Relaxed point defects in PbSr3Ga8S16 (Fddd)

Each is one defect in a periodic cell, named by the atoms that it adds and removes. Nearby atoms may have rearranged, and its site needn't be the most stable one. Unless it was free, the lattice is the bulk crystal's, which may come from another functional.

One interstitial Pb atom (Ga16Pb3S32Sr6, charge +2), relaxed in r2SCAN:
57
Lattice="0 -10.2917 -6.1257 0 10.2917 -6.1257 10.5009 0 -6.1257" pbc="T T T"
S 10.478 1.627 -15.479
S 10.394 -1.956 -15.427
S 6.921 -0.034 -15.325
Ga 5.221 1.122 -14.234
Sr 7.876 -2.57 -13.578
S 6.943 5.125 -12.254
S 6.952 -5.163 -12.222
S 5.242 -1.965 -12.178
S 1.739 0.002 -12.233
S 8.802 0.018 -12.219
S 10.485 -6.75 -12.049
S 5.264 1.605 -12.048
Ga 5.215 -4.059 -11.22
Pb 7.87 7.701 -11.155
Sr 7.823 -7.725 -10.71
Ga 5.203 -0.259 -10.722
Ga 0.053 -0.193 -10.718
Pb 2.619 2.57 -10.701
Sr 7.935 2.578 -10.708
Ga 5.194 5.332 -10.714
S 5.266 3.516 -9.35
S 5.361 7.102 -9.3
S 8.801 -5.14 -9.208
S 3.527 -0.012 -9.185
S 6.949 -0.007 -9.211
S 1.73 5.161 -9.189
S 8.833 5.182 -9.197
S 5.246 -7.103 -9.108
S 1.795 -5.169 -9.113
S 5.217 -3.552 -9.019
Pb 7.887 -2.564 -8.337
Ga 0.033 -6.268 -8.108
Ga 5.242 0.259 -7.675
Ga 0.012 4.89 -7.679
Ga 5.204 -5.403 -7.644
Sr 2.576 -2.557 -7.637
Sr 2.675 7.698 -7.636
Ga 0.013 1.133 -7.161
Ga 5.237 4.013 -7.158
S 5.253 -1.593 -6.273
S 0.003 6.74 -6.271
S 5.242 1.93 -6.182
S 0.012 3.217 -6.191
S 3.513 -5.148 -6.107
S 1.747 0.016 -6.148
S 8.805 0.011 -6.13
S 3.504 5.131 -6.142
S 0.009 -3.182 -6.047
Ga 0.04 -1.086 -5.097
Ga 0.045 -4.888 -4.592
Sr 2.628 2.572 -4.597
Ga 5.111 -1.047 -4.081
Ga 0.142 6.195 -4.079
S 3.457 0.02 -2.985
S 0.013 1.957 -2.98
S 0.044 -1.589 -2.896
Ga 0.046 0.261 -1.515

One interstitial Pb atom (Ga16Pb3S32Sr6, charge +1, atomic moments summing to 0.5 μB), relaxed in r2SCAN:
57
Lattice="0 -10.2917 -6.1257 0 10.2917 -6.1257 10.5009 0 -6.1257" pbc="T T T"
S 10.464 -1.944 -15.389
S 10.493 1.618 -15.443
S 6.929 -0.015 -15.313
Ga 5.232 1.123 -14.234
Sr 7.876 -2.572 -13.73
S 6.949 -5.14 -12.195
S 1.774 0.005 -12.2
S 8.805 -0.006 -12.192
S 6.885 5.036 -12.244
S 10.456 -3.201 -12.126
S 5.294 -1.945 -12.132
S 10.491 -6.76 -12.046
S 5.259 1.615 -12.045
Pb 7.879 7.715 -11.824
Ga 5.201 -4.045 -11.192
Sr 7.828 -7.726 -10.694
Ga 0.069 -0.199 -10.692
Ga 5.209 -0.222 -10.686
Pb 2.62 2.571 -10.683
Sr 7.927 2.58 -10.693
Ga 5.184 5.346 -10.688
S 5.256 3.527 -9.318
S 5.288 7.091 -9.258
S 3.503 -0.006 -9.173
S 1.753 5.153 -9.176
S 8.826 5.161 -9.183
S 5.22 -7.101 -9.109
S 8.845 -5.277 -9.144
S 1.773 -5.166 -9.1
S 6.906 0.129 -9.147
S 5.122 -3.574 -8.989
Pb 7.878 -2.573 -8.869
Ga 0.022 -6.27 -8.107
Ga 5.157 -5.426 -7.623
Sr 2.529 -2.568 -7.614
Ga 5.188 0.288 -7.637
Ga 0.067 4.858 -7.64
Sr 2.719 7.711 -7.616
Ga 0.015 1.116 -7.129
Ga 5.235 4.03 -7.128
S 5.159 -1.57 -6.258
S 0.097 6.714 -6.256
S 3.482 -5.149 -6.071
S 1.75 0.004 -6.126
S 8.865 0.108 -6.116
S 5.216 1.952 -6.142
S 0.038 3.194 -6.147
S 3.499 5.142 -6.124
Ga 0.051 -1.101 -5.065
Ga 0.04 -4.925 -4.558
Sr 2.628 2.572 -4.566
Ga 5.149 -1.083 -4.054
Ga 0.104 6.227 -4.052
S 3.479 0.018 -2.973
S 0.036 1.953 -2.978
S 0.134 -1.572 -2.863
Ga 0.094 0.279 -1.495

S in place of one Sr atom (Ga16Pb2S33Sr5, charge +2), loosely relaxed in r2SCAN:
56
Lattice="0 -10.2917 -6.1257 0 10.2917 -6.1257 10.5009 0 -6.1257" pbc="T T T"
S 10.466 1.629 -15.49
S 6.973 0.028 -15.309
Ga 5.231 1.154 -14.305
Ga 10.374 -5.534 -13.982
Sr 7.78 -2.61 -13.91
S 6.977 -5.126 -12.288
S 5.275 -1.95 -12.26
S 1.638 0.046 -12.333
S 7.011 5.075 -12.324
S 10.433 -3.281 -12.232
S 10.455 -6.749 -12.142
S 5.325 1.673 -12.121
S 8.81 0.09 -11.997
Ga 5.27 -4.029 -11.234
Ga 5.146 -0.195 -10.918
Pb 2.801 2.758 -10.765
Ga 5.348 5.385 -10.779
Sr 7.826 -7.728 -10.738
Ga 10.473 -4.945 -10.66
Ga 0.009 -0.233 -10.719
S 8.252 1.343 -10.256
Ga 10.481 6.316 -10.289
S 5.305 3.544 -9.42
S 5.251 7.122 -9.351
S 7.046 -0.136 -9.347
S 3.616 0.021 -9.258
S 8.73 5.261 -9.266
S 5.231 -7.067 -9.179
S 1.663 -5.145 -9.171
S 0.042 -1.919 -9.241
S 1.738 5.142 -9.234
S 8.811 -5.248 -9.121
S 5.27 -3.527 -9.047
S 9.808 1.768 -9.042
Ga 5.273 -5.398 -7.683
Sr 2.654 -2.596 -7.74
Ga 0.082 4.836 -7.65
Sr 2.702 7.734 -7.707
Ga 10.333 -0.042 -7.585
Ga 5.164 0.321 -7.637
Pb 7.879 -2.92 -7.51
Ga 5.245 4.108 -7.258
Ga 0.119 1.286 -7.17
S 5.274 -1.55 -6.37
S 0.064 6.747 -6.354
S 1.714 -0.03 -6.191
S 5.267 2.016 -6.242
S 3.533 5.178 -6.156
S 3.579 -5.119 -6.137
S 0.099 3.228 -6.091
S 8.704 -0.173 -6.033
Ga 0.133 -1.214 -5.091
Sr 2.708 2.633 -4.633
Ga 5.269 -1.064 -4.149
S 3.521 0.037 -3.113
S 0.027 -1.755 -2.943

S in place of one Sr atom (Ga16Pb2S33Sr5, charge +4), loosely relaxed in r2SCAN:
56
Lattice="0 -10.2917 -6.1257 0 10.2917 -6.1257 10.5009 0 -6.1257" pbc="T T T"
S 6.751 -0.009 -15.314
Ga 10.399 -6.501 -14.267
Ga 5.36 1.327 -14.227
Sr 7.886 -2.546 -13.786
Ga 10.331 1.347 -13.378
S 6.901 -5.162 -12.29
S 1.739 0.019 -12.281
S 9.01 -0.024 -12.26
S 6.971 5.084 -12.252
S 5.198 -1.973 -12.235
S 5.183 1.575 -12.059
Ga 5.412 -3.924 -11.134
Sr 7.891 -7.776 -10.789
Ga 0.06 -0.328 -10.768
Ga 5.183 -0.325 -10.689
Sr 7.871 2.513 -10.676
Pb 2.618 2.59 -10.722
Ga 5.256 5.395 -10.734
Ga 10.349 6.367 -10.321
S 1.787 -5.204 -9.353
S 0.042 1.579 -9.411
S 5.226 3.522 -9.376
S 6.957 -0.075 -9.25
S 5.165 -7.031 -9.192
S 8.776 -5.203 -9.209
S 0.061 -1.973 -9.224
S 3.513 0.021 -9.166
S 10.486 1.85 -9.183
S 1.732 5.149 -9.208
S 8.864 5.129 -9.165
S 5.267 7.08 -9.25
S 5.185 -3.56 -8.983
S 10.414 -1.656 -8.93
Sr 2.559 7.798 -7.787
Pb 7.881 -2.562 -7.672
Ga 5.284 0.252 -7.709
Ga 0.001 4.872 -7.739
Ga 5.244 -5.408 -7.592
Ga 10.471 0.247 -7.616
Sr 2.686 -2.477 -7.519
Ga 5.364 3.792 -7.185
S 5.353 -1.654 -6.397
S 0.068 6.725 -6.346
S 3.524 -5.136 -6.113
S 0.005 -3.205 -6.071
S 8.788 -0.084 -6.083
S 5.275 1.854 -6.138
S 0.076 3.252 -6.149
S 0.024 -6.762 -5.952
S 3.477 5.081 -5.941
S 2.101 -0.134 -5.464
Ga 0.106 -1.204 -4.963
Ga 0.003 -4.89 -4.588
S 2.656 3.852 -4.565
Ga 5.176 -1.215 -4.234
S 3.183 -0.163 -3.685

S in place of one Sr atom (Ga16Pb2S33Sr5, charge -2), loosely relaxed in r2SCAN:
56
Lattice="0 -10.2917 -6.1257 0 10.2917 -6.1257 10.5009 0 -6.1257" pbc="T T T"
S 6.985 0.03 -15.387
S 10.479 -1.891 -15.341
Ga 5.207 1.152 -14.381
Ga 10.276 -5.927 -14.217
Sr 7.875 -2.463 -13.755
S 7 -5.134 -12.279
S 6.949 5.231 -12.328
S 10.484 -3.187 -12.165
S 5.312 -1.96 -12.2
S 8.875 0.033 -12.209
S 1.919 -0.239 -12.067
S 5.221 1.573 -12.15
Ga 5.252 -4.064 -11.243
Sr 7.802 2.668 -11.031
Sr 7.908 -7.708 -10.798
Ga 5.264 5.423 -10.77
Ga 5.258 -0.26 -10.741
Ga 0.084 -0.248 -10.705
Pb 2.664 2.601 -10.736
Ga 10.458 6.347 -10.248
S 0.034 1.62 -9.371
S 5.267 3.566 -9.408
S 6.995 -0.03 -9.27
S 8.595 5.455 -9.275
S 5.297 7.106 -9.302
S 5.323 -7.078 -9.189
S 1.58 -5.111 -9.178
S 8.813 -5.143 -9.154
S 3.589 0.04 -9.2
S 1.747 5.097 -9.178
S 5.241 -3.548 -9.048
S 9.57 2.355 -8.84
Ga 5.248 -5.421 -7.713
Sr 2.578 -2.588 -7.709
Pb 7.958 -2.535 -7.71
Ga 5.338 0.283 -7.707
Sr 2.766 7.61 -7.662
Ga 0.026 4.844 -7.639
Ga 5.252 3.996 -7.162
Ga 0.124 1.143 -7.144
S 5.299 -1.59 -6.354
S 0.036 6.753 -6.335
S 1.811 -0.065 -6.214
S 9.015 -0.003 -6.232
S 5.382 1.934 -6.225
S 0.02 3.193 -6.16
S 3.553 -5.15 -6.148
S 3.557 5.127 -6.142
S 0.013 -6.641 -5.939
Ga 0.13 -1.074 -5.072
Ga 0.027 -4.854 -4.536
Ga 5.261 -1.103 -4.156
S 3.55 -0.093 -3.053
S 0.961 1.548 -2.981
S 0.104 -1.796 -2.918
Ga 0.373 -0.001 -1.492

S in place of one Sr atom (Ga16Pb2S33Sr5, charge -4), loosely relaxed in r2SCAN:
56
Lattice="0 -10.2917 -6.1257 0 10.2917 -6.1257 10.5009 0 -6.1257" pbc="T T T"
S 10.401 1.652 -15.489
S 6.92 -0.004 -15.356
Ga 10.425 -6.256 -14.286
Ga 5.16 1.058 -14.286
Ga 10.496 4.898 -13.787
Sr 7.872 -2.589 -13.714
Ga 10.414 1.143 -13.295
S 7.06 5.233 -12.451
S 10.477 6.756 -12.417
S 6.828 -5.167 -12.316
S 8.776 -0.072 -12.267
S 5.249 -1.965 -12.192
S 1.717 -0.054 -12.231
S 10.408 -6.749 -12.086
S 5.127 1.522 -12.128
Ga 5.185 -4.091 -11.257
Ga 10.494 -1.095 -11.225
Sr 7.731 -7.672 -10.857
Ga 10.457 -4.924 -10.739
Ga 5.289 -0.263 -10.714
Ga 0.009 -0.164 -10.741
Ga 5.535 5.268 -10.734
S 7.766 2.632 -10.558
Pb 3.223 2.813 -10.28
S 6.139 3.287 -9.661
S 0.017 -1.866 -9.264
S 5.306 7.015 -9.252
S 8.769 -5.146 -9.188
S 3.534 -0.025 -9.205
S 1.663 5.276 -9.223
S 5.188 -7.126 -9.113
S 1.706 -5.119 -9.11
S 6.918 -0.198 -9.128
S 8.82 5.346 -9.115
S 5.186 -3.577 -9.034
Sr 2.58 -2.579 -7.654
Pb 7.768 -2.611 -7.697
Ga 5.236 0.215 -7.654
Ga 5.26 -5.401 -7.639
Ga 4.822 4.054 -7.614
Sr 2.622 7.71 -7.592
S 5.189 -1.649 -6.289
S 5.159 1.945 -6.254
S 1.697 0.013 -6.18
S 8.796 0.051 -6.164
S 0.14 3.209 -6.226
S 0.017 -3.2 -6.054
S 3.639 -5.148 -6.032
S 3.313 5.285 -5.943
Sr 2.648 2.617 -4.642
Ga 5.236 -1.201 -4.091
Ga 0.025 6.318 -4.072
S 3.488 -0.077 -3.12
S 0.254 1.969 -2.95
S 0.032 -1.575 -2.902
Ga 0.056 0.278 -1.523

S in place of one Sr atom (Ga16Pb2S33Sr5, charge +1, atomic moments summing to 0.7 μB), loosely relaxed in r2SCAN:
56
Lattice="0 -10.2917 -6.1257 0 10.2917 -6.1257 10.5009 0 -6.1257" pbc="T T T"
S 6.946 0.046 -15.36
Ga 5.228 1.164 -14.309
Ga 10.406 -5.408 -13.886
Sr 7.839 -2.53 -13.903
Ga 10.5 1.124 -13.327
S 1.631 0.013 -12.376
S 6.985 -5.113 -12.288
S 8.804 -0.099 -12.333
S 7.003 5.092 -12.313
S 5.291 -1.923 -12.25
S 10.469 -6.769 -12.128
S 5.316 1.694 -12.128
Ga 5.285 -4.002 -11.235
Ga 5.212 -0.162 -10.9
Pb 2.763 2.704 -10.762
Ga 5.33 5.409 -10.775
Sr 7.843 -7.739 -10.744
Ga 0.023 -0.244 -10.741
S 8.102 1.65 -9.89
S 0.012 1.612 -9.405
S 5.263 3.572 -9.409
S 0.09 -1.943 -9.28
S 3.633 0.024 -9.273
S 5.256 7.143 -9.34
S 5.218 -7.056 -9.186
S 1.68 -5.153 -9.159
S 7.057 -0.02 -9.242
S 1.76 5.09 -9.199
S 8.754 5.28 -9.224
S 8.825 -5.282 -9.115
S 5.286 -3.518 -9.044
S 9.833 1.864 -8.88
Ga 5.271 -5.392 -7.682
Sr 2.665 -2.578 -7.731
Sr 2.682 7.732 -7.731
Ga 10.312 -0.052 -7.621
Ga 5.192 0.323 -7.649
Ga 0.088 4.755 -7.63
Pb 7.917 -2.927 -7.527
Ga 5.248 4.116 -7.24
S 5.268 -1.552 -6.375
S 0.069 6.691 -6.367
S 1.739 -0.049 -6.204
S 5.262 2.02 -6.237
S 3.576 -5.114 -6.14
S 0.008 -3.375 -6.109
S 0.066 3.122 -6.126
S 3.54 5.199 -6.14
S 8.703 -0.227 -6.039
Ga 0.023 -1.166 -5.205
Sr 2.666 2.604 -4.67
Ga 0.008 -4.996 -4.507
Ga 5.241 -1.054 -4.167
Ga 0.002 6.283 -4.168
S 3.507 0.047 -3.106
S 0.007 -1.733 -3.021

S in place of one Sr atom (Ga16Pb2S33Sr5, charge +3, atomic moments summing to 0.7 μB), loosely relaxed in r2SCAN:
56
Lattice="0 -10.2917 -6.1257 0 10.2917 -6.1257 10.5009 0 -6.1257" pbc="T T T"
S 6.794 -0.054 -15.324
Ga 10.439 -6.466 -14.304
Ga 5.504 1.339 -14.186
Ga 10.448 4.889 -13.883
Sr 7.882 -2.582 -13.781
Ga 10.202 1.36 -13.419
S 6.907 -5.171 -12.283
S 1.736 0.01 -12.29
S 10.416 3.253 -12.332
S 5.202 -1.992 -12.204
S 8.978 -0.055 -12.245
S 6.992 5.124 -12.193
S 5.218 1.557 -12.028
Ga 5.384 -3.971 -11.119
Sr 7.888 -7.763 -10.801
Ga 0.038 -0.341 -10.794
Ga 5.202 -0.34 -10.666
Sr 7.87 2.523 -10.654
Pb 2.623 2.591 -10.729
Ga 5.251 5.393 -10.707
Ga 10.366 6.324 -10.33
S 1.778 -5.164 -9.358
S 0.015 1.562 -9.439
S 8.762 -5.157 -9.264
S 0.049 -1.986 -9.251
S 5.207 3.522 -9.347
S 6.959 -0.06 -9.214
S 3.518 0.01 -9.155
S 1.709 5.129 -9.21
S 8.845 5.122 -9.168
S 5.237 7.072 -9.218
S 5.329 -7.042 -9.132
S 5.222 -3.565 -8.962
S 10.416 -1.647 -8.953
Sr 2.547 7.782 -7.786
Pb 7.881 -2.56 -7.667
Ga 5.276 0.259 -7.679
Ga 5.305 -5.412 -7.571
Ga 10.482 0.26 -7.644
Sr 2.706 -2.498 -7.523
Ga 5.318 3.818 -7.15
S 5.354 -1.65 -6.37
S 0.032 6.732 -6.359
S 3.551 -5.164 -6.111
S 0.037 -3.202 -6.097
S 8.785 -0.06 -6.122
S 5.243 1.864 -6.113
S 0.042 -6.755 -5.981
S 3.473 5.121 -5.962
S 2.117 -0.123 -5.477
Ga 0.136 -1.196 -4.987
Ga 0.011 -4.886 -4.615
S 2.625 3.857 -4.594
Ga 5.154 -1.218 -4.203
S 3.176 -0.152 -3.677
S 0.017 1.867 -3.08

S in place of one Sr atom (Ga16Pb2S33Sr5, charge -1, atomic moments summing to 0.7 μB), loosely relaxed in r2SCAN:
56
Lattice="0 -10.2917 -6.1257 0 10.2917 -6.1257 10.5009 0 -6.1257" pbc="T T T"
S 10.478 -1.885 -15.366
S 6.992 0.034 -15.398
Ga 5.221 1.153 -14.379
Ga 10.393 -5.756 -14.162
Sr 7.852 -2.481 -13.794
S 6.999 -5.133 -12.287
S 10.471 3.196 -12.271
S 6.953 5.187 -12.322
S 10.474 -3.239 -12.218
S 5.316 -1.953 -12.195
S 8.826 0.02 -12.237
S 10.497 -6.652 -12.085
S 1.878 -0.217 -12.129
S 5.241 1.586 -12.147
Ga 5.261 -4.055 -11.243
Sr 7.788 2.638 -10.941
Sr 7.862 -7.694 -10.769
Ga 5.265 5.421 -10.775
Ga 10.499 -4.866 -10.654
Ga 0.059 -0.221 -10.719
Ga 5.283 -0.248 -10.744
Pb 2.719 2.617 -10.7
Ga 10.498 6.361 -10.289
S 0.028 1.636 -9.377
S 5.259 3.573 -9.393
S 7.01 -0.002 -9.253
S 8.662 5.397 -9.286
S 5.317 7.102 -9.31
S 5.265 -7.08 -9.196
S 8.788 -5.159 -9.156
S 1.662 -5.056 -9.207
S 3.598 0.049 -9.215
S 1.722 5.079 -9.183
S 5.254 -3.552 -9.039
S 9.815 2.38 -8.753
Ga 5.238 -5.436 -7.707
Pb 7.855 -2.598 -7.716
Sr 2.607 -2.54 -7.703
Ga 5.336 0.301 -7.705
Sr 2.781 7.586 -7.672
Ga 0.001 4.843 -7.634
Ga 0.074 1.158 -7.147
Ga 5.238 4 -7.142
S 5.286 -1.584 -6.362
S 0.032 6.769 -6.365
S 8.97 -0.007 -6.246
S 5.347 1.935 -6.21
S 3.547 -5.139 -6.143
S 1.762 -0.019 -6.149
S 3.553 5.134 -6.123
Ga 0.062 -1.129 -5.151
Ga 5.278 -1.107 -4.161
S 0.058 -1.825 -2.987
S 3.57 -0.121 -3.03
S 1.117 1.545 -2.89
Ga 0.292 -0.131 -1.51

S in place of one Sr atom (Ga16Pb2S33Sr5, charge -3, atomic moments summing to 0.6 μB), loosely relaxed in r2SCAN:
56
Lattice="0 -10.2917 -6.1257 0 10.2917 -6.1257 10.5009 0 -6.1257" pbc="T T T"
S 10.456 1.638 -15.478
S 10.482 -1.909 -15.392
S 6.944 -0.03 -15.361
Ga 5.207 1.053 -14.268
Ga 10.483 4.901 -13.792
Sr 7.862 -2.618 -13.749
Ga 10.429 1.143 -13.276
S 7.04 5.272 -12.466
S 6.753 -5.217 -12.401
S 10.479 6.759 -12.427
S 8.76 -0.041 -12.256
S 10.475 -3.196 -12.191
S 5.261 -1.966 -12.2
S 1.744 -0.053 -12.203
S 10.443 -6.754 -12.07
S 5.209 1.552 -12.111
Ga 5.175 -4.094 -11.274
Ga 10.471 -1.092 -11.217
Sr 7.748 -7.682 -10.862
Ga 5.492 5.316 -10.803
Ga 10.439 -4.91 -10.747
Ga 5.277 -0.252 -10.727
Ga 0.018 -0.19 -10.729
S 7.823 2.807 -10.457
Pb 3.045 2.846 -10.196
S 6.075 3.396 -9.605
S 5.294 6.995 -9.272
S 8.758 -5.154 -9.198
S 3.532 -0.011 -9.209
S 8.852 5.223 -9.179
S 1.653 5.285 -9.234
S 5.216 -7.135 -9.121
S 1.741 -5.118 -9.112
S 5.185 -3.567 -9.06
S 6.923 -0.132 -9.149
Ga 0.003 -6.285 -8.142
Ga 5.253 -5.396 -7.676
Sr 2.57 -2.568 -7.652
Pb 7.782 -2.566 -7.718
Ga 5.232 0.221 -7.663
Sr 2.629 7.717 -7.594
Ga 4.729 3.986 -7.537
S 5.2 -1.647 -6.306
S 1.694 -0.003 -6.158
S 8.816 0.04 -6.159
S 5.152 1.932 -6.239
S 0.15 3.217 -6.225
S 3.621 -5.178 -6.05
S 3.301 5.258 -5.96
Sr 2.66 2.583 -4.614
Ga 5.245 -1.2 -4.103
Ga 0.052 6.283 -4.099
S 3.518 -0.082 -3.09
S 0.032 -1.582 -2.896
S 0.279 1.946 -2.941
Ga 0.086 0.262 -1.503

S in place of one Ga atom (Ga15Pb2S33Sr6, charge +3), loosely relaxed in r2SCAN:
56
Lattice="0 -10.2917 -6.1257 0 10.2917 -6.1257 10.5009 0 -6.1257" pbc="T T T"
S 6.948 0.038 -15.305
Ga 10.472 -6.189 -14.238
Ga 5.233 1.119 -14.211
Sr 7.759 -2.545 -13.711
S 6.947 -5.121 -12.254
S 10.479 -3.166 -12.278
S 6.984 5.128 -12.295
S 8.773 -0.027 -12.214
S 10.446 -6.758 -12.087
S 5.206 -1.942 -12.137
S 1.622 -0.03 -12.101
S 5.286 1.582 -12.012
Ga 5.222 -4.036 -11.204
Ga 10.483 -4.877 -10.809
S 0.023 -0.2 -10.761
Sr 7.705 -7.604 -10.691
Sr 7.913 2.564 -10.726
Pb 2.906 2.786 -10.676
Ga 5.324 5.467 -10.739
Ga 5.263 -0.275 -10.632
S 0.01 -1.794 -9.525
S -0.001 1.43 -9.473
S 5.314 3.598 -9.369
S 1.711 5.166 -9.301
S 1.7 -5.082 -9.174
S 8.776 -5.115 -9.25
S 3.537 0.023 -9.16
S 8.787 5.234 -9.228
S 5.286 7.112 -9.231
S 5.165 -7.114 -9.09
S 6.987 -0.006 -9.102
S 5.224 -3.58 -8.986
Pb 7.705 -2.767 -7.768
Ga 0.01 4.891 -7.792
Sr 2.713 7.589 -7.711
Ga 5.228 -5.443 -7.623
Sr 2.689 -2.552 -7.589
Ga 5.24 0.265 -7.634
Ga 5.226 4.039 -7.154
Ga 0.007 0.984 -7.123
S 0.015 3.133 -6.386
S 0.02 6.715 -6.396
S 5.254 -1.569 -6.244
S 5.235 1.964 -6.174
S 3.559 -5.122 -6.069
S 1.74 -0.028 -6.102
S 3.501 5.127 -6.114
S 8.941 -0.044 -5.946
Ga 0.006 -1.152 -5.068
Sr 2.634 2.563 -4.592
Ga 0.016 6.051 -4.295
Ga 5.215 -1.092 -4.044
S 0.006 1.99 -2.98
S 0.022 -1.632 -2.863
S 3.472 -0.003 -2.91
Ga 0.025 0.237 -1.635

S in place of one Ga atom (Ga15Pb2S33Sr6, charge +1), loosely relaxed in r2SCAN:
56
Lattice="0 -10.2917 -6.1257 0 10.2917 -6.1257 10.5009 0 -6.1257" pbc="T T T"
S 10.358 -0.396 -16.713
S 10.487 1.353 -15.535
S 7.002 0.003 -15.328
Ga 5.272 1.118 -14.282
Ga 10.473 4.91 -13.84
Sr 7.845 -2.575 -13.736
S 6.952 -5.132 -12.262
S 7.031 5.144 -12.292
S 5.19 -1.967 -12.213
S 8.776 -0.04 -12.192
S 5.252 1.592 -12.084
S 1.386 -0.103 -11.979
Ga 5.228 -4.036 -11.21
Sr 7.794 -7.709 -10.811
Ga 5.361 5.431 -10.757
Ga 10.479 -4.906 -10.735
Ga 5.181 -0.28 -10.734
Sr 7.956 2.567 -10.712
Pb 2.838 2.739 -10.701
S 5.313 3.571 -9.383
S 6.911 -0.031 -9.272
S 5.302 7.1 -9.266
S 8.776 -5.156 -9.212
S 0.251 -1.937 -9.161
S 3.51 0.015 -9.194
S 1.711 5.144 -9.227
S 8.824 5.196 -9.192
S 5.244 -7.103 -9.141
S 1.757 -5.127 -9.148
S 5.26 -3.561 -9.009
Ga 0.025 -6.246 -8.122
Ga 5.311 -5.424 -7.659
Pb 7.813 -2.417 -7.658
Ga 5.256 0.285 -7.709
Ga 10.264 0.3 -7.652
Sr 2.666 7.65 -7.702
Sr 2.732 -2.585 -7.566
Ga 5.226 4.041 -7.173
Ga 0 0.999 -7.12
S 8.406 0.276 -6.492
S 5.264 -1.557 -6.298
S 0.028 3.141 -6.318
S 0.024 6.74 -6.298
S 5.168 1.963 -6.218
S 3.609 -5.159 -6.096
S 0.015 -3.184 -6.066
S 1.737 -0.03 -6.091
S 3.507 5.142 -6.14
S 0.01 -6.756 -5.942
Ga 0.016 -1.141 -5.025
Sr 2.642 2.571 -4.599
Ga 5.27 -1.1 -4.09
Ga 0.065 6.21 -4.132
S 3.536 -0.014 -3.006
S 0.113 1.973 -2.988
S 0.043 -1.577 -2.828

S in place of one Ga atom (Ga15Pb2S33Sr6, charge +2, atomic moments summing to 0.7 μB), loosely relaxed in r2SCAN:
56
Lattice="0 -10.2917 -6.1257 0 10.2917 -6.1257 10.5009 0 -6.1257" pbc="T T T"
S 10.436 1.421 -15.486
S 10.297 -1.868 -15.387
S 6.953 0.022 -15.336
Ga 10.463 -6.225 -14.244
Ga 5.272 1.151 -14.25
Sr 7.742 -2.564 -13.693
Ga 10.474 1.027 -13.193
S 2.182 0.178 -12.756
S 10.485 3.172 -12.422
S 6.956 5.14 -12.284
S 6.926 -5.152 -12.247
S 10.447 -3.18 -12.228
S 5.218 -1.957 -12.159
S 8.74 -0.023 -12.181
S 10.452 -6.756 -12.068
S 5.334 1.593 -12.046
Ga 5.21 -4.045 -11.204
Ga 10.473 -1.148 -11.168
Ga 10.487 -4.887 -10.756
Pb 2.818 2.647 -10.826
Sr 7.749 -7.657 -10.726
Ga 5.26 -0.276 -10.674
Sr 7.896 2.58 -10.697
Ga 5.27 5.428 -10.739
S 0.135 -0.287 -10.556
Ga 10.486 6.172 -10.314
S 5.266 3.572 -9.376
S 1.706 5.129 -9.258
S 5.258 7.104 -9.251
S 1.686 -5.09 -9.159
S 8.775 -5.137 -9.202
S 3.501 -0.004 -9.224
S 8.764 5.219 -9.191
S 5.19 -7.088 -9.125
S 6.946 -0.011 -9.121
S 10.435 1.987 -9.119
S 5.215 -3.564 -8.996
S 10.484 -1.625 -8.98
Pb 7.761 -2.736 -7.764
Ga 5.193 0.262 -7.673
Ga 0.018 4.911 -7.725
Sr 2.682 7.63 -7.712
Ga 5.223 -5.424 -7.635
Sr 2.61 -2.559 -7.61
Ga 5.199 4.028 -7.167
S 5.217 -1.583 -6.289
S 0.022 6.756 -6.33
S 5.201 1.948 -6.19
S 3.53 -5.146 -6.097
S 1.71 -0.025 -6.078
S 3.486 5.135 -6.123
S 9.175 -0.058 -5.884
Sr 2.582 2.603 -4.592
Ga 5.253 -1.122 -4.095
S 3.507 0.05 -2.985
Ga 0.22 0.259 -1.595

S in place of one Pb atom (Ga16PbS33Sr6, charge +2), loosely relaxed in r2SCAN:
56
Lattice="0 -10.2917 -6.1257 0 10.2917 -6.1257 10.5009 0 -6.1257" pbc="T T T"
S 10.43 -1.987 -15.468
S 10.481 1.594 -15.515
S 7.027 -0.047 -15.353
Ga 10.467 -6.318 -14.283
Ga 5.35 1.034 -14.207
Sr 7.894 -2.6 -13.806
Ga 10.264 4.793 -13.68
Ga 10.479 0.989 -13.385
S 6.867 -5.214 -12.292
S 8.781 -0.094 -12.258
S 7.043 5.088 -12.263
S 10.48 -3.233 -12.239
S 1.774 0.003 -12.246
S 5.317 -1.966 -12.143
S 5.331 1.619 -12.064
Ga 5.203 -4.035 -11.195
Ga 10.353 -4.963 -10.874
Sr 7.878 -7.839 -10.804
Ga 0.077 -0.226 -10.757
Sr 8.004 2.406 -10.78
Ga 5.449 5.617 -10.791
Ga 5.195 -0.213 -10.715
S 2.912 3.857 -10.409
Ga 10.487 6.198 -10.246
S 4.83 3.679 -9.427
S 1.743 5.235 -9.326
S 5.301 -7.199 -9.183
S 8.791 -5.186 -9.224
S 3.487 -0.009 -9.23
S 8.732 5.061 -9.247
S 5.283 7.127 -9.226
S 1.688 -5.18 -9.148
S 6.919 0.026 -9.147
S 5.2 -3.601 -8.96
Ga 5.666 -5.498 -7.889
Sr 2.494 -2.489 -7.789
Pb 7.967 -2.285 -7.694
Ga 5.134 0.181 -7.702
Sr 2.706 7.836 -7.539
Ga 5.049 3.989 -7.009
S 5.214 -1.661 -6.294
S 0.042 6.668 -6.35
S 8.84 -0.023 -6.192
S 5.162 1.889 -6.216
S 0.039 3.086 -6.219
S 1.71 -0.043 -6.146
S 0.041 -6.825 -5.967
S 3.403 5.161 -6.043
S 3.509 -5.227 -5.882
Ga 0.01 -1.158 -5.088
Sr 2.589 2.506 -4.528
Ga 5.269 -1.069 -4.127
S 3.582 0 -3.013
S 0.024 1.894 -3.009
S 0.062 -1.658 -2.897
Ga 0.118 0.219 -1.518
